Relaxed point defects in InGeS3 (P-31m)

Each is one defect in a periodic cell, named by the atoms that it adds and removes. Nearby atoms may have rearranged, and its site needn't be the most stable one. Unless it was free, the lattice is the bulk crystal's, which may come from another functional.

One In vacancy (Ge12In11S36, charge +1), loosely relaxed in r2SCAN+rVV10:
59
Lattice="9.4465 5.4539 0 0 10.9078 0 0 0 13.0974" pbc="T T T"
In 2.949 1.95 0.016
In 3.134 9.102 0.006
Ge 9.407 5.453 1.227
Ge 3.178 5.426 1.253
Ge 6.321 10.962 1.284
S 5.356 5.518 1.633
S 5.145 12.802 1.603
S 8.41 14.405 1.596
S 2.087 7.306 1.671
S 5.231 9.084 1.67
S 2.126 10.911 1.685
S 2.11 3.634 1.792
S 8.352 7.251 1.785
S 8.411 10.92 1.755
S 4.23 7.321 4.846
S 1.078 9.047 4.829
S 7.386 9.043 4.845
S 4.135 10.931 4.839
S 1.078 1.878 4.856
S 4.254 3.581 4.859
S 0.982 5.469 4.851
S 7.264 5.461 4.855
S 7.374 12.793 4.877
Ge 3.148 5.441 5.364
Ge 9.432 5.453 5.362
Ge 6.295 10.905 5.373
In 6.293 7.258 6.547
In 3.141 9.091 6.524
In 9.443 9.087 6.546
In 3.147 12.717 6.547
In 9.445 12.722 6.548
In 6.296 3.64 6.566
Ge 3.144 5.458 7.72
Ge 0.003 10.907 7.716
Ge 6.293 10.893 7.727
S 2.066 3.573 8.233
S 2.055 7.326 8.234
S 8.35 7.311 8.248
S 5.199 9.014 8.219
S 2.169 10.878 8.23
S 8.457 10.88 8.246
S 8.371 14.481 8.244
S 5.302 5.436 8.259
S 5.199 12.754 8.261
S 1.13 1.768 11.264
S 1.058 5.479 11.315
S 4.23 3.625 11.424
S 7.321 5.466 11.401
S 7.384 9.084 11.355
S 7.354 12.75 11.415
S 4.321 7.352 11.484
S 1.061 8.972 11.464
S 4.094 10.994 11.491
Ge 0.046 10.904 11.845
Ge 6.275 10.867 11.798
Ge 3.145 5.503 11.862
In 6.307 3.664 13.086
In 0.016 7.059 13.073
In 6.486 7.371 13.096

One In vacancy (Ge12In11S36, charge -1, atomic moments summing to 1.3 μB), relaxed in r2SCAN+rVV10:
59
Lattice="9.4465 5.4539 0 0 10.9078 0 0 0 13.0974" pbc="T T T"
In 2.953 1.937 0.002
In 6.497 7.38 0.001
In 3.144 9.092 0
Ge 3.169 5.414 1.203
Ge 9.411 5.455 1.195
Ge 6.326 10.949 1.214
S 5.353 5.502 1.631
S 5.142 12.789 1.612
S 8.407 14.405 1.6
S 2.081 7.298 1.674
S 5.234 9.066 1.673
S 2.132 10.894 1.686
S 2.125 3.609 1.794
S 8.351 7.246 1.8
S 8.412 10.921 1.777
S 0.984 5.474 4.847
S 4.233 7.325 4.848
S 1.084 9.044 4.835
S 7.39 9.044 4.845
S 4.139 10.935 4.833
S 1.079 1.88 4.865
S 4.253 3.588 4.862
S 7.27 5.464 4.864
S 7.375 12.798 4.875
Ge 3.147 5.448 5.374
Ge 9.437 5.452 5.372
Ge 6.298 10.909 5.376
In 0 7.267 6.547
In 6.293 7.271 6.547
In 3.147 9.092 6.523
In 9.441 9.094 6.545
In 3.154 12.721 6.546
In 6.292 3.638 6.565
Ge 0.002 0.003 7.714
Ge 3.147 5.457 7.715
Ge 6.293 10.904 7.716
S 2.065 3.572 8.226
S 2.058 7.327 8.229
S 8.348 7.318 8.243
S 5.201 9.024 8.22
S 2.168 10.877 8.226
S 8.456 10.886 8.246
S 8.372 14.482 8.239
S 5.306 5.44 8.259
S 5.198 12.763 8.26
S 1.102 1.802 11.286
S 1.052 5.507 11.292
S 7.352 9.076 11.321
S 4.232 3.619 11.41
S 7.319 5.468 11.409
S 7.358 12.759 11.416
S 4.319 7.342 11.486
S 1.064 8.981 11.465
S 4.094 10.986 11.481
Ge 3.134 5.491 11.899
Ge 0.047 10.915 11.885
Ge 6.281 10.869 11.875
In 6.299 3.65 13.093
In 0.008 7.047 13.086

One In vacancy (Ge12In11S36, charge -3), relaxed in r2SCAN+rVV10:
59
Lattice="9.4465 5.4539 0 0 10.9078 0 0 0 13.0974" pbc="T T T"
In 6.298 3.636 0.025
In 9.445 12.45 0
Ge 3.175 5.411 1.168
Ge 9.404 5.444 1.166
Ge 6.324 10.95 1.166
S 5.357 5.498 1.648
S 5.123 12.785 1.642
S 8.406 14.391 1.628
S 2.078 7.298 1.675
S 5.224 9.056 1.671
S 2.133 10.878 1.69
S 2.121 3.615 1.801
S 8.349 7.225 1.832
S 8.396 10.922 1.826
S 1.086 9.043 4.836
S 4.142 10.935 4.84
S 1.083 1.88 4.862
S 4.255 3.585 4.862
S 0.988 5.475 4.851
S 7.277 5.462 4.865
S 4.238 7.324 4.851
S 7.393 9.044 4.852
S 7.378 12.799 4.873
Ge 3.151 5.445 5.375
Ge 9.443 5.453 5.374
Ge 6.302 10.911 5.376
In 0.001 3.637 6.547
In 0.003 7.269 6.547
In 6.3 7.27 6.548
In 3.146 9.09 6.53
In 3.15 12.723 6.548
In 6.299 3.637 6.562
Ge 0.006 0.004 7.717
Ge 3.147 5.458 7.717
Ge 6.298 10.902 7.719
S 2.068 3.573 8.232
S 2.06 7.329 8.229
S 8.351 7.318 8.243
S 5.201 9.025 8.218
S 2.17 10.88 8.232
S 8.461 10.887 8.243
S 8.377 14.483 8.242
S 5.306 5.441 8.255
S 5.2 12.762 8.253
S 1.065 1.825 11.287
S 1.068 5.519 11.26
S 7.322 9.092 11.259
S 4.239 3.624 11.406
S 7.32 5.471 11.417
S 1.07 8.976 11.434
S 4.074 10.998 11.437
S 7.359 12.767 11.416
S 4.326 7.352 11.459
Ge 3.138 5.503 11.923
Ge 0.058 10.91 11.92
Ge 6.263 10.872 11.92
In 2.927 1.943 13.091
In 6.538 7.419 13.089
In 3.148 9.1 13.065

One In vacancy (Ge12In11S36, charge -2, atomic moments summing to 0.7 μB), relaxed in r2SCAN+rVV10:
59
Lattice="9.4465 5.4539 0 0 10.9078 0 0 0 13.0974" pbc="T T T"
In 6.29 3.635 0.008
In 6.509 7.393 0.002
Ge 3.176 5.412 1.176
Ge 9.41 5.441 1.183
Ge 6.336 10.951 1.183
S 5.363 5.496 1.633
S 5.134 12.778 1.635
S 8.406 14.393 1.613
S 2.083 7.292 1.683
S 5.242 9.059 1.674
S 2.137 10.878 1.683
S 2.168 3.593 1.815
S 8.365 7.237 1.815
S 8.42 10.904 1.788
S 0.987 5.475 4.847
S 4.235 7.327 4.849
S 1.086 9.045 4.836
S 7.391 9.044 4.843
S 4.142 10.934 4.83
S 1.084 1.883 4.868
S 4.255 3.59 4.866
S 7.275 5.465 4.863
S 7.377 12.802 4.871
Ge 3.149 5.45 5.376
Ge 9.441 5.455 5.374
Ge 6.302 10.912 5.373
In 6.296 7.273 6.546
In 3.147 9.095 6.526
In 9.439 9.098 6.545
In 3.159 12.72 6.548
In 9.445 12.722 6.546
In 6.294 3.638 6.565
Ge 0.002 0.005 7.716
Ge 3.146 5.46 7.718
Ge 6.295 10.905 7.715
S 2.065 3.573 8.225
S 2.059 7.333 8.225
S 8.348 7.321 8.241
S 5.2 9.027 8.218
S 2.166 10.883 8.232
S 8.457 10.89 8.248
S 8.372 14.484 8.24
S 5.306 5.443 8.259
S 5.201 12.764 8.262
S 1.043 1.853 11.325
S 1.057 5.535 11.262
S 7.315 9.08 11.279
S 4.229 3.62 11.394
S 7.314 5.467 11.423
S 1.061 8.987 11.45
S 7.353 12.77 11.41
S 4.321 7.342 11.475
S 4.078 10.982 11.463
Ge 3.13 5.491 11.91
Ge 0.049 10.919 11.902
Ge 6.27 10.876 11.907
In 2.945 1.929 13.08
In 0 7.012 13.092
In 3.152 9.087 13.086

One Ge vacancy (Ge11In12S36, charge -2), relaxed in r2SCAN+rVV10:
59
Lattice="9.4465 5.4539 0 0 10.9078 0 0 0 13.0974" pbc="T T T"
Ge 9.437 5.448 0.001
In 3.105 9.115 -0.001
In 9.442 12.779 0.005
In 6.342 14.567 0.002
Ge 6.295 10.901 1.096
Ge 3.151 5.463 1.237
S 8.462 7.145 1.422
S 1.957 10.904 1.42
S 8.443 14.626 1.449
S 5.221 9.025 1.645
S 2.078 3.588 1.748
S 8.448 10.879 1.667
S 5.206 12.755 1.668
S 5.303 5.436 1.76
S 2.057 7.316 1.761
S 7.283 5.475 4.843
S 1.094 9.045 4.842
S 7.395 9.039 4.831
S 4.129 10.928 4.831
S 7.383 12.793 4.846
S 1.081 1.881 4.856
S 4.243 3.591 4.87
S 0.988 5.474 4.872
S 4.232 7.335 4.884
Ge 6.296 10.906 5.345
Ge 3.15 5.453 5.406
Ge 9.445 5.454 5.375
In 6.309 3.646 6.549
In 0.002 7.285 6.548
In 6.313 7.262 6.549
In 3.133 9.099 6.547
In 9.443 9.076 6.548
In 3.137 12.715 6.548
Ge 0.001 10.908 7.723
Ge 6.295 10.907 7.689
Ge 3.15 5.455 7.75
S 2.063 3.568 8.249
S 5.214 9.026 8.212
S 8.457 10.887 8.224
S 5.203 12.769 8.226
S 8.365 14.48 8.241
S 5.318 5.433 8.265
S 2.051 7.322 8.264
S 8.352 7.316 8.254
S 2.163 10.886 8.254
S 7.384 9.044 11.333
S 4.133 10.92 11.328
S 7.365 12.767 11.344
S 4.244 3.608 11.426
S 0.995 5.487 11.432
S 4.224 7.335 11.444
S 0.998 1.73 11.661
S 7.479 5.455 11.663
S 0.983 9.215 11.673
Ge 6.286 10.896 11.853
Ge 3.148 5.461 11.995
In 6.338 7.24 13.091
In 9.445 9.041 13.093
In 3.11 12.701 13.09

One S vacancy (Ge12In12S35, charge +2), relaxed in r2SCAN+rVV10:
59
Lattice="9.4465 5.4539 0 0 10.9078 0 0 0 13.0974" pbc="T T T"
In 6.281 3.653 0.005
In 6.298 7.236 0.017
In 9.417 9.111 0.064
In 9.414 12.699 0.056
Ge 3.144 5.457 1.115
Ge 6.227 10.902 1.157
Ge 9.422 16.343 1.51
S 2.086 3.536 1.63
S 2.08 7.368 1.627
S 5.079 9.054 1.64
S 5.295 5.436 1.69
S 8.274 7.334 1.746
S 8.384 10.883 1.737
S 5.043 12.729 1.651
S 8.245 14.438 1.716
S 7.388 9.045 4.845
S 1.087 9.068 4.819
S 4.124 10.93 4.836
S 1.073 1.888 4.87
S 4.243 3.598 4.857
S 0.993 5.48 4.859
S 7.275 5.48 4.867
S 4.232 7.331 4.873
S 7.375 12.792 4.861
Ge 3.152 5.454 5.382
Ge 9.438 5.462 5.397
Ge 6.291 10.907 5.373
In 3.152 9.105 6.54
In 3.153 12.714 6.549
In 9.44 12.722 6.549
In 6.313 7.283 6.558
In 9.431 9.099 6.556
In 6.309 14.539 6.554
Ge 0.001 0.005 7.747
Ge 6.297 10.909 7.713
Ge 3.163 5.454 7.753
S 2.072 3.574 8.243
S 5.214 9.028 8.235
S 2.168 10.886 8.249
S 8.378 14.474 8.246
S 5.328 5.43 8.256
S 2.06 7.316 8.251
S 8.359 7.324 8.27
S 8.459 10.893 8.252
S 5.205 12.77 8.251
S 4.321 3.66 11.263
S 4.333 7.235 11.267
S 4.133 10.912 11.34
S 0.951 5.478 11.393
S 7.388 9.014 11.408
S 7.365 12.795 11.413
S 1.086 1.886 11.492
S 7.448 5.456 11.531
S 1.111 9.045 11.48
Ge 3.125 5.449 11.864
Ge 6.308 10.894 11.896
Ge 0.142 10.905 12.156
In 3.274 1.987 12.849
In 3.29 8.909 12.842

One S vacancy (Ge12In12S35, charge -2), relaxed in r2SCAN+rVV10:
59
Lattice="9.4465 5.4539 0 0 10.9078 0 0 0 13.0974" pbc="T T T"
In 0.005 3.58 0.027
In 6.284 3.638 0.006
In 0.022 7.321 0.01
In 6.246 7.28 0.012
In 3.038 9.431 0.124
Ge 6.305 10.882 1.064
Ge 3.104 5.411 1.223
S 2.095 3.439 1.636
S 8.233 7.365 1.639
S 8.46 10.904 1.64
S 5.139 12.697 1.623
S 5.255 9.055 1.718
Ge 0.186 10.917 1.722
S 8.26 14.433 1.651
S 5.257 5.403 1.753
S 2.023 7.297 1.754
S 4.231 3.592 4.839
S 7.283 5.473 4.813
S 1.105 9.018 4.848
S 7.397 9.044 4.829
S 4.122 10.927 4.833
S 7.379 12.777 4.835
S 1.091 1.9 4.857
S 0.978 5.467 4.854
S 4.224 7.332 4.854
Ge 0.01 10.905 5.301
Ge 3.141 5.454 5.38
Ge 6.292 10.9 5.352
In 3.147 1.82 6.542
In 6.304 3.639 6.518
In 6.311 7.265 6.52
In 3.149 9.088 6.546
In 9.437 9.092 6.546
In 9.439 12.721 6.545
Ge 3.152 5.459 7.723
Ge 0.004 10.906 7.654
Ge 6.287 10.91 7.695
S 2.067 3.576 8.237
S 5.317 5.441 8.237
S 8.358 7.308 8.217
S 5.229 9.01 8.198
S 2.158 10.889 8.22
S 8.448 10.891 8.237
S 5.218 12.794 8.205
S 8.363 14.49 8.203
S 2.052 7.32 8.252
S 4.344 10.955 10.975
S 4.241 3.615 11.409
S 1.003 5.468 11.422
S 7.456 9.02 11.353
S 0.995 9.089 11.433
S 7.442 12.804 11.381
S 1.036 1.803 11.453
S 4.161 7.427 11.524
S 7.345 5.479 11.562
Ge 6.359 10.9 11.802
Ge 3.149 5.487 11.988
Ge 0.024 10.886 12.362
In 3.19 12.462 12.907

One S vacancy (Ge12In12S35, charge +1, atomic moments summing to 0.7 μB), loosely relaxed in r2SCAN+rVV10:
59
Lattice="9.4465 5.4539 0 0 10.9078 0 0 0 13.0974" pbc="T T T"
In 6.303 3.665 0.011
In 6.31 7.225 0.021
In 9.407 9.106 0.064
In 9.405 12.709 0.056
Ge 3.139 5.459 1.13
Ge 6.217 10.898 1.134
S 2.085 3.537 1.633
S 2.075 7.369 1.638
S 5.071 9.052 1.63
Ge 0.154 10.903 1.645
S 5.04 12.728 1.637
S 5.284 5.431 1.703
S 8.28 7.329 1.681
S 8.365 10.885 1.728
S 8.272 14.458 1.667
S 4.241 3.596 4.849
S 0.988 5.477 4.846
S 7.284 5.476 4.847
S 7.388 9.042 4.838
S 1.091 9.054 4.832
S 4.123 10.929 4.84
S 1.077 1.886 4.862
S 4.231 7.334 4.868
S 7.375 12.792 4.859
Ge 3.148 5.454 5.387
Ge 9.443 5.457 5.393
Ge 6.291 10.905 5.363
In 6.303 3.641 6.543
In 0.002 7.27 6.545
In 6.31 7.271 6.544
In 3.143 9.096 6.543
In 9.439 9.093 6.547
In 3.147 12.723 6.546
Ge 3.155 5.455 7.735
Ge 9.445 5.459 7.731
Ge 6.297 10.907 7.701
S 2.066 3.573 8.242
S 5.323 5.433 8.248
S 5.215 9.026 8.221
S 2.165 10.889 8.245
S 8.458 10.89 8.238
S 5.205 12.769 8.236
S 8.37 14.476 8.234
S 2.056 7.318 8.255
S 8.352 7.324 8.256
S 4.315 3.663 11.275
S 4.324 7.233 11.278
S 4.122 10.911 11.324
S 0.948 5.482 11.398
S 7.381 9.018 11.4
S 7.357 12.791 11.406
S 1.077 1.876 11.519
S 7.452 5.455 11.538
S 1.102 9.06 11.519
Ge 3.118 5.45 11.88
Ge 6.295 10.892 11.883
Ge 0.114 10.909 12.279
In 3.264 1.98 12.848
In 3.282 8.912 12.843

One S vacancy (Ge12In12S35, charge -1, atomic moments summing to 0.6 μB), relaxed in r2SCAN+rVV10:
59
Lattice="9.4465 5.4539 0 0 10.9078 0 0 0 13.0974" pbc="T T T"
In 6.323 3.662 0.02
In 6.295 7.258 0.024
In 9.408 9.056 0.035
In 9.436 12.755 0.026
Ge 6.266 10.885 1.088
Ge 3.115 5.419 1.204
S 2.087 3.455 1.613
S 5.074 12.705 1.603
S 5.267 5.413 1.733
S 2.036 7.3 1.727
S 8.273 7.345 1.651
S 5.181 9.052 1.681
Ge 0.251 10.912 1.69
S 8.415 10.902 1.677
S 8.29 14.448 1.658
S 4.237 3.589 4.844
S 0.982 5.468 4.848
S 7.291 5.471 4.828
S 1.101 9.023 4.848
S 7.391 9.042 4.833
S 4.121 10.926 4.833
S 7.374 12.782 4.844
S 1.084 1.888 4.864
S 4.229 7.333 4.861
Ge 0.01 10.898 5.348
Ge 3.144 5.452 5.38
Ge 6.288 10.901 5.354
In 6.31 7.265 6.53
In 3.145 9.09 6.547
In 9.438 9.09 6.545
In 3.146 12.722 6.544
In 9.443 12.722 6.545
In 6.303 14.545 6.528
Ge 3.153 5.455 7.721
Ge 0.001 10.906 7.692
Ge 6.293 10.907 7.694
S 2.067 3.573 8.236
S 5.319 5.436 8.236
S 8.354 7.313 8.234
S 5.221 9.018 8.212
S 2.16 10.887 8.234
S 8.453 10.889 8.236
S 5.208 12.777 8.222
S 8.363 14.482 8.217
S 2.054 7.317 8.252
S 4.227 10.934 11.169
S 4.288 3.678 11.342
S 0.975 5.473 11.42
S 7.413 9.025 11.352
S 1.013 9.062 11.438
S 7.393 12.803 11.382
S 1.051 1.833 11.479
S 7.392 5.473 11.549
S 4.221 7.366 11.452
Ge 6.335 10.9 11.838
Ge 3.126 5.489 11.963
Ge 0.062 10.885 12.358
In 3.233 12.733 12.827
In 3.115 9.191 13.054

One interstitial In atom (Ge12In13S36, charge +1), relaxed in r2SCAN+rVV10:
61
Lattice="9.4465 5.4539 0 0 10.9078 0 0 0 13.0974" pbc="T T T"
Ge 9.41 5.505 1.048
Ge 6.327 11 1.045
Ge 3.17 5.473 1.054
S 2.008 7.345 1.485
S 5.269 9.056 1.456
S 2.166 11.003 1.472
S 2.084 3.605 1.581
S 5.313 5.512 1.616
S 8.334 7.363 1.602
S 8.474 10.963 1.597
S 5.179 12.81 1.609
S 8.391 14.514 1.594
In 3.163 9.123 3.261
S 1.146 1.88 4.926
S 4.263 3.584 4.924
S 1.017 5.514 4.919
S 7.319 5.495 4.909
S 7.408 9.045 4.901
S 4.315 7.32 5.05
S 4.175 10.992 5.026
S 7.453 12.797 4.955
S 1.077 9.018 5.071
Ge 0.016 0.045 5.473
Ge 3.164 5.429 5.472
Ge 6.376 10.92 5.468
In 0.034 3.651 6.571
In 6.331 14.556 6.599
In 3.18 1.873 6.714
In 6.389 7.262 6.702
In 9.442 12.691 6.745
In 3.179 9.091 6.814
Ge 0.023 0.016 7.809
Ge 3.195 5.459 7.809
Ge 6.335 10.925 7.804
S 2.069 3.603 8.318
S 5.348 5.405 8.342
S 8.416 7.355 8.336
S 8.495 10.856 8.341
S 5.272 12.796 8.347
S 8.363 14.521 8.34
S 2.083 7.299 8.385
S 5.279 9.04 8.354
S 2.178 10.928 8.367
S 1.068 9.097 11.24
S 4.157 10.995 11.242
S 1.038 1.948 11.278
S 4.284 3.657 11.285
S 0.997 5.474 11.267
S 7.283 5.482 11.289
S 4.245 7.356 11.264
S 7.428 9.11 11.276
S 7.347 12.86 11.289
Ge 3.144 5.496 11.814
Ge 9.444 5.509 11.809
Ge 6.308 10.956 11.807
In 3.152 9.152 12.808
In 3.162 1.923 12.887
In 6.342 7.286 12.903
In 9.404 12.757 12.891
In 9.445 9.143 13.022
In 6.297 3.682 13.055

One interstitial In atom (Ge12In13S36, charge +3), loosely relaxed in r2SCAN+rVV10:
61
Lattice="9.4465 5.4539 0 0 10.9078 0 0 0 13.0974" pbc="T T T"
In 0.013 7.279 0.01
Ge 3.222 5.497 1.138
Ge 9.38 5.495 1.142
Ge 6.308 10.832 1.142
S 2.132 3.559 1.591
S 2.141 10.946 1.62
S 5.162 12.724 1.601
S 8.331 14.5 1.65
S 5.372 5.405 1.652
S 2.089 7.336 1.677
S 8.338 7.373 1.661
S 5.181 8.994 1.652
S 8.465 10.863 1.677
In 3.152 12.722 3.254
S 7.279 5.434 4.831
S 0.925 5.455 4.841
S 1.14 9.009 4.844
S 7.414 9.049 4.825
S 1.123 1.834 4.913
S 4.177 3.579 4.893
S 4.199 7.347 4.851
S 4.149 10.982 4.911
S 7.38 12.84 4.853
Ge 3.072 5.491 5.365
Ge 6.367 10.935 5.36
Ge 9.439 16.281 5.365
In 6.297 7.257 6.495
In 3.078 8.987 6.648
In 9.397 9.172 6.626
In 9.445 12.723 6.562
In 6.391 14.533 6.63
In 3.144 12.716 6.821
Ge 0.004 0.016 7.709
Ge 3.148 5.427 7.709
Ge 6.275 10.895 7.705
S 5.315 5.415 8.205
S 8.34 7.332 8.208
S 5.203 9.002 8.192
S 2.014 3.595 8.291
S 2.03 7.258 8.298
S 2.153 10.839 8.299
S 8.42 10.928 8.282
S 5.249 12.779 8.298
S 8.419 14.483 8.276
S 1.047 1.915 11.317
S 4.282 3.617 11.293
S 7.332 5.522 11.301
S 4.254 7.283 11.328
S 7.346 9.057 11.312
S 4.157 10.878 11.308
S 0.97 5.476 11.399
S 1.121 9.048 11.401
S 7.397 12.808 11.402
Ge 3.138 5.435 11.891
Ge 0.03 10.921 11.895
Ge 6.304 10.93 11.895
In 3.164 12.733 12.784
In 6.352 3.742 12.941
In 6.302 7.272 13.029
In 3.211 9.015 12.983
In 9.349 9.089 12.978

One interstitial In atom (Ge12In13S36, charge -1), loosely relaxed in r2SCAN+rVV10:
61
Lattice="9.4465 5.4539 0 0 10.9078 0 0 0 13.0974" pbc="T T T"
In 3.08 9.084 0.044
In 9.398 9.076 0.019
In 9.413 12.744 0.01
Ge 0.024 0.025 0.554
Ge 3.107 5.411 1.235
Ge 6.233 10.904 1.187
In 3.133 12.709 1.298
S 8.385 7.257 1.535
S 8.374 14.586 1.471
S 5.278 5.362 1.715
S 2.038 7.283 1.725
S 5.169 9.01 1.681
S 8.406 10.878 1.656
S 1.943 10.625 1.86
S 1.835 3.781 2.08
S 5.492 12.797 2.08
S 7.396 9.022 4.798
S 4.135 10.899 4.834
S 4.22 3.577 4.871
S 0.947 5.475 4.92
S 4.197 7.319 4.853
S 7.408 12.753 4.887
S 1.029 1.791 5.019
S 7.356 5.415 4.959
S 1.043 9.051 5.051
Ge 6.303 10.877 5.349
Ge 3.12 5.445 5.398
Ge 9.425 16.318 5.864
In 6.299 7.232 6.491
In 3.135 12.685 6.549
In 3.127 9.064 6.585
In 9.418 9.057 6.578
In 9.437 12.698 6.647
In 6.31 14.517 6.552
Ge 3.16 5.445 7.732
Ge 6.289 10.856 7.69
S 2.087 3.563 8.23
S 5.322 5.427 8.212
S 8.238 7.419 8.243
S 5.212 8.967 8.18
S 5.191 12.726 8.214
S 2.067 7.283 8.316
S 8.433 10.838 8.279
S 2.276 10.896 8.271
S 8.25 14.319 8.287
Ge 9.407 16.335 8.329
S 0.746 2.191 11.038
S 4.207 10.615 11.027
Ge 9.387 16.322 11.009
S 4.367 3.835 11.059
S 7.123 5.481 11.391
S 1.16 8.875 11.408
S 7.335 9.089 11.422
S 7.272 12.8 11.406
S 0.936 5.46 11.457
S 4.18 7.322 11.51
In 3.07 1.817 11.693
Ge 6.209 10.925 11.922
Ge 3.097 5.433 11.965
In 6.285 3.658 13.073
In 6.301 7.274 13.088

One interstitial In atom (Ge12In13S36, charge -3), relaxed in r2SCAN+rVV10:
61
Lattice="9.4465 5.4539 0 0 10.9078 0 0 0 13.0974" pbc="T T T"
Ge 6.214 10.827 0.945
Ge 3.068 5.483 1.085
S 2.316 10.903 1.421
S 5.134 12.729 1.398
S 8.016 14.152 1.446
S 1.912 3.619 1.465
S 8.21 7.495 1.529
S 5.105 8.983 1.513
S 8.356 10.802 1.511
S 5.206 5.345 1.618
S 1.957 7.322 1.601
Ge 9.298 16.255 1.836
In 3.023 1.833 3.301
Ge 0.053 10.878 4.694
S 7.47 9.038 4.941
S 7.092 5.362 4.957
S 0.992 5.471 5.049
S 4.238 7.323 5.027
S 1.197 8.771 5.004
S 4.163 10.866 5.034
S 7.37 12.762 4.955
S 4.3 3.618 5.102
S 1.209 2.211 5.304
Ge 6.353 10.871 5.456
Ge 3.134 5.468 5.593
In 6.363 7.219 6.571
In 0.024 7.293 6.674
In 3.108 9.043 6.712
In 6.373 14.573 6.725
In 3.135 1.86 6.875
In 0.001 3.681 6.882
Ge 0.031 0.022 7.222
Ge 6.287 10.878 7.792
Ge 3.192 5.471 7.937
S 8.352 7.199 8.237
S 8.448 14.552 8.215
S 5.254 8.985 8.3
S 2.083 10.866 8.251
S 5.346 5.468 8.437
S 8.431 10.93 8.401
S 5.246 12.757 8.378
S 2.06 7.31 8.455
S 2.109 3.642 8.575
S 4.062 10.863 11.139
S 7.301 12.696 11.148
S 7.269 8.973 11.181
S 4.159 3.591 11.269
S 0.907 5.481 11.284
S 4.184 7.286 11.328
S 0.929 1.741 11.388
S 7.287 5.462 11.414
S 0.916 9.049 11.41
Ge 6.208 10.849 11.699
Ge 3.054 5.442 11.849
Ge 9.355 16.294 12.411
In 3.055 12.653 12.812
In 6.249 14.513 12.836
In 9.283 9.025 12.861
In 3.041 9.052 12.897
In 6.247 7.197 13.047
In 9.318 12.692 12.985

One interstitial In atom (Ge12In13S36, charge +2, atomic moments summing to 0.7 μB), relaxed in r2SCAN+rVV10:
61
Lattice="9.4465 5.4539 0 0 10.9078 0 0 0 13.0974" pbc="T T T"
Ge 3.194 5.463 1.1
Ge 9.404 5.484 1.102
Ge 6.321 11.017 1.094
S 5.231 9.086 1.531
S 2.164 10.934 1.55
S 2.096 3.594 1.617
S 5.342 5.497 1.633
S 2.072 7.359 1.559
S 8.337 7.356 1.642
S 8.475 10.968 1.635
S 5.177 12.833 1.637
S 8.38 14.493 1.622
In 3.167 9.119 3.261
S 1.14 1.903 4.896
S 4.252 3.585 4.884
S 0.987 5.519 4.892
S 7.309 5.509 4.875
S 7.425 9.026 4.881
S 7.444 12.793 4.91
S 4.25 7.341 4.983
S 1.12 9.064 4.986
S 4.179 10.938 4.959
Ge 0.013 0.066 5.421
Ge 3.135 5.427 5.429
Ge 6.382 10.901 5.421
In 0.034 3.654 6.579
In 6.324 14.556 6.554
In 3.146 1.888 6.662
In 6.398 7.279 6.659
In 9.436 12.673 6.695
In 3.173 9.097 6.821
Ge 3.194 5.471 7.767
Ge 0.027 10.916 7.761
Ge 6.321 10.925 7.761
S 2.074 3.619 8.303
S 5.356 5.431 8.278
S 2.063 7.302 8.347
S 8.418 7.34 8.311
S 5.284 9.03 8.321
S 2.178 10.945 8.335
S 8.474 10.863 8.32
S 5.235 12.793 8.275
S 8.373 14.502 8.273
S 4.275 3.669 11.303
S 0.993 5.505 11.335
S 7.307 5.481 11.305
S 4.27 7.357 11.297
S 1.062 9.087 11.278
S 7.417 9.089 11.341
S 4.157 11.004 11.274
S 7.349 12.841 11.307
S 1.076 1.945 11.352
Ge 0.013 0.055 11.86
Ge 3.15 5.508 11.858
Ge 6.308 10.947 11.852
In 3.158 9.15 12.8
In 3.197 1.927 12.936
In 9.388 12.769 12.942
In 6.306 3.679 13.037
In 6.348 7.259 12.951
In 0.004 3.69 13.065

One interstitial In atom (Ge12In13S36, charge -2, atomic moments summing to 0.7 μB), loosely relaxed in r2SCAN+rVV10:
61
Lattice="9.4465 5.4539 0 0 10.9078 0 0 0 13.0974" pbc="T T T"
In 6.269 7.216 0.004
In 3.066 9.08 0.005
In 9.394 9.074 0.006
Ge 9.435 5.452 0.584
Ge 3.129 5.422 1.194
Ge 6.222 10.892 1.227
In 3.261 12.756 1.29
S 8.388 7.241 1.532
S 8.353 14.567 1.483
S 2.003 7.281 1.654
S 5.154 8.979 1.651
S 8.408 10.855 1.656
S 5.239 5.483 1.826
S 1.966 10.669 1.788
S 1.861 3.776 2.041
S 5.475 12.622 2.358
S 7.395 9.027 4.776
S 4.232 3.585 4.877
S 0.96 5.499 4.907
S 4.198 7.34 4.866
S 4.131 10.87 4.878
S 7.445 12.745 4.91
S 1.041 1.767 5.013
S 7.386 5.417 4.965
S 1.054 9.055 5.084
Ge 3.13 5.458 5.391
Ge 6.311 10.879 5.352
Ge 9.438 16.316 5.932
In 6.315 7.239 6.477
In 9.428 9.058 6.534
In 6.338 14.521 6.544
In 3.137 9.07 6.626
In 3.134 12.682 6.552
In 0.003 7.255 6.676
Ge 3.167 5.439 7.723
Ge 6.305 10.857 7.693
S 2.053 3.567 8.182
S 5.34 5.447 8.173
S 8.245 7.455 8.229
S 5.237 8.97 8.198
S 5.201 12.731 8.197
S 2.079 7.269 8.336
S 8.452 10.83 8.265
S 2.292 10.911 8.29
S 8.243 14.319 8.299
Ge 9.405 5.449 8.429
S 4.186 3.916 10.725
S 4.219 10.644 11.047
S 0.791 2.16 11.084
Ge 9.361 5.427 11.109
S 7.338 12.722 11.317
S 7.089 5.454 11.373
S 1.134 8.898 11.366
S 0.899 5.477 11.461
S 4.161 7.326 11.492
S 7.31 9.056 11.466
In 3.17 1.903 11.685
Ge 3.083 5.414 11.903
Ge 6.23 10.933 11.947
In 6.177 3.607 13.079
In 9.36 12.753 13.076
